Relaxed surfaces of HfMg2S4 (Cmmm)

Miller indices refer to the conventional cell with roughly a = 7.3 Å, b = 10.3 Å, c = 3.6 Å. A slab's termination, or an adsorbate's site, needn't be the most stable one. Unless it was free, the lattice is the bulk crystal's, which may come from another functional.

A (010) slab (4 Hf, 8 Mg and 16 S atoms), relaxed in r2SCAN+rVV10:
28
Lattice="3.6496 0 0 0 14.6915 0 0 0 25.4609" pbc="T T F"
S 1.825 5.641 7.543
S 1.825 9.05 7.543
Hf 0 7.346 7.858
S 0 0 9.637
Mg 1.825 5.383 10.098
Mg 1.825 9.308 10.098
Mg 1.825 1.604 10.195
S 0 3.556 10.176
S 0 11.136 10.176
Mg 1.825 13.088 10.195
S 0 7.346 10.26
S 1.825 1.791 12.73
Hf 0 3.574 12.73
S 1.825 5.338 12.73
S 1.825 9.354 12.73
Hf 0 11.117 12.73
S 1.825 12.901 12.73
S 0 7.346 15.201
Mg 1.825 1.604 15.266
S 0 3.556 15.285
S 0 11.136 15.285
Mg 1.825 13.088 15.266
Mg 1.825 5.383 15.363
Mg 1.825 9.308 15.363
S 0 0 15.824
Hf 0 7.346 17.603
S 1.825 5.641 17.917
S 1.825 9.05 17.917

A (010) slab with CO added as an adsorbate (1 C, 8 Hf, 16 Mg, 1 O and 32 S atoms), relaxed in r2SCAN+rVV10 with the first 34 atoms held:
58
Lattice="7.2992 0 0 0 14.6915 0 0 0 25.4609" pbc="T T F"
S 1.825 5.641 6.293
S 5.474 5.641 6.293
S 1.825 9.05 6.293
S 5.474 9.05 6.293
Hf 0 7.346 6.608
Hf 3.65 7.346 6.608
S 0 0 8.387
S 3.65 0 8.387
Mg 1.825 5.383 8.848
Mg 5.474 5.383 8.848
Mg 1.825 9.308 8.848
Mg 5.474 9.308 8.848
Mg 1.825 1.604 8.945
Mg 5.474 1.604 8.945
S 0 3.556 8.926
S 3.65 3.556 8.926
S 0 11.136 8.926
S 3.65 11.136 8.926
Mg 1.825 13.088 8.945
Mg 5.474 13.088 8.945
S 0 7.346 9.01
S 3.65 7.346 9.01
S 1.825 1.791 11.48
S 5.474 1.791 11.48
Hf 0 3.574 11.48
Hf 3.65 3.574 11.48
S 1.825 5.338 11.48
S 5.474 5.338 11.48
S 1.825 9.354 11.48
S 5.474 9.354 11.48
Hf 0 11.117 11.48
Hf 3.65 11.117 11.48
S 1.825 12.901 11.48
S 5.474 12.901 11.48
Mg 1.827 1.607 14.016
Mg 5.472 1.607 14.016
S 0 3.556 14.038
S 3.65 3.566 14.035
S 0 7.345 13.958
S 3.649 7.346 13.951
S 0 11.135 14.038
S 3.649 11.126 14.035
Mg 1.827 13.084 14.016
Mg 5.472 13.084 14.016
Mg 1.806 5.401 14.105
Mg 5.493 5.401 14.105
Mg 1.806 9.291 14.105
Mg 5.492 9.291 14.105
S 0 0 14.573
S 3.65 0 14.579
Hf 3.649 7.347 16.346
Hf 7.298 7.348 16.42
S 1.841 5.634 16.679
S 5.459 5.633 16.679
S 1.84 9.06 16.679
S 5.46 9.06 16.68
C 0 7.319 18.839
O 7.297 7.295 19.963

A (010) slab with CO added as an adsorbate (1 C, 8 Hf, 16 Mg, 1 O and 32 S atoms), relaxed in r2SCAN+rVV10 with the first 34 atoms held:
58
Lattice="7.2992 0 0 0 14.6915 0 0 0 25.4609" pbc="T T F"
S 1.825 5.641 6.293
S 5.474 5.641 6.293
S 1.825 9.05 6.293
S 5.474 9.05 6.293
Hf 0 7.346 6.608
Hf 3.65 7.346 6.608
S 0 0 8.387
S 3.65 0 8.387
Mg 1.825 5.383 8.848
Mg 5.474 5.383 8.848
Mg 1.825 9.308 8.848
Mg 5.474 9.308 8.848
Mg 1.825 1.604 8.945
Mg 5.474 1.604 8.945
S 0 3.556 8.926
S 3.65 3.556 8.926
S 0 11.136 8.926
S 3.65 11.136 8.926
Mg 1.825 13.088 8.945
Mg 5.474 13.088 8.945
S 0 7.346 9.01
S 3.65 7.346 9.01
S 1.825 1.791 11.48
S 5.474 1.791 11.48
Hf 0 3.574 11.48
Hf 3.65 3.574 11.48
S 1.825 5.338 11.48
S 5.474 5.338 11.48
S 1.825 9.354 11.48
S 5.474 9.354 11.48
Hf 0 11.117 11.48
Hf 3.65 11.117 11.48
S 1.825 12.901 11.48
S 5.474 12.901 11.48
Mg 5.475 1.6 13.996
S 3.667 3.575 14.03
S 7.281 3.578 14.029
S 0.001 7.353 13.952
S 3.65 7.352 13.952
S 0.003 11.134 14.036
S 3.648 11.135 14.036
Mg 1.826 13.105 13.999
Mg 5.475 13.071 14.018
Mg 1.827 1.658 14.133
Mg 1.824 5.389 14.096
Mg 5.475 5.397 14.1
Mg 1.825 9.313 14.114
Mg 5.475 9.313 14.108
S 3.664 14.681 14.569
S 7.287 14.68 14.562
C 1.794 1.97 16.441
Hf 0 7.347 16.352
Hf 3.653 7.346 16.352
S 1.827 5.635 16.657
S 5.476 5.641 16.669
S 1.827 9.046 16.675
S 5.476 9.051 16.666
O 1.766 1.967 17.564

A (010) slab with CO added as an adsorbate (1 C, 8 Hf, 16 Mg, 1 O and 32 S atoms), relaxed in r2SCAN+rVV10 with the first 34 atoms held:
58
Lattice="7.2992 0 0 0 14.6915 0 0 0 25.4609" pbc="T T F"
S 1.825 5.641 6.293
S 5.474 5.641 6.293
S 1.825 9.05 6.293
S 5.474 9.05 6.293
Hf 0 7.346 6.608
Hf 3.65 7.346 6.608
S 0 0 8.387
S 3.65 0 8.387
Mg 1.825 5.383 8.848
Mg 5.474 5.383 8.848
Mg 1.825 9.308 8.848
Mg 5.474 9.308 8.848
Mg 1.825 1.604 8.945
Mg 5.474 1.604 8.945
S 0 3.556 8.926
S 3.65 3.556 8.926
S 0 11.136 8.926
S 3.65 11.136 8.926
Mg 1.825 13.088 8.945
Mg 5.474 13.088 8.945
S 0 7.346 9.01
S 3.65 7.346 9.01
S 1.825 1.791 11.48
S 5.474 1.791 11.48
Hf 0 3.574 11.48
Hf 3.65 3.574 11.48
S 1.825 5.338 11.48
S 5.474 5.338 11.48
S 1.825 9.354 11.48
S 5.474 9.354 11.48
Hf 0 11.117 11.48
Hf 3.65 11.117 11.48
S 1.825 12.901 11.48
S 5.474 12.901 11.48
Mg 1.825 1.589 14
Mg 5.475 1.613 14.012
S 0.002 3.557 14.035
S 3.648 3.557 14.035
S 0 7.341 13.953
S 3.649 7.341 13.953
S 3.659 11.122 14.033
S 7.289 11.122 14.033
Mg 5.475 13.095 13.997
Mg 1.825 5.378 14.11
Mg 5.475 5.378 14.106
Mg 1.824 9.301 14.101
Mg 5.475 9.301 14.106
Mg 1.825 13.05 14.13
S 3.66 0.01 14.563
S 7.289 0.01 14.564
Hf 3.651 7.338 16.353
Hf 7.295 7.337 16.354
O 1.824 12.581 16.444
S 1.824 5.638 16.67
S 5.473 5.634 16.665
S 1.823 9.043 16.667
S 5.473 9.046 16.672
C 1.814 12.334 17.548
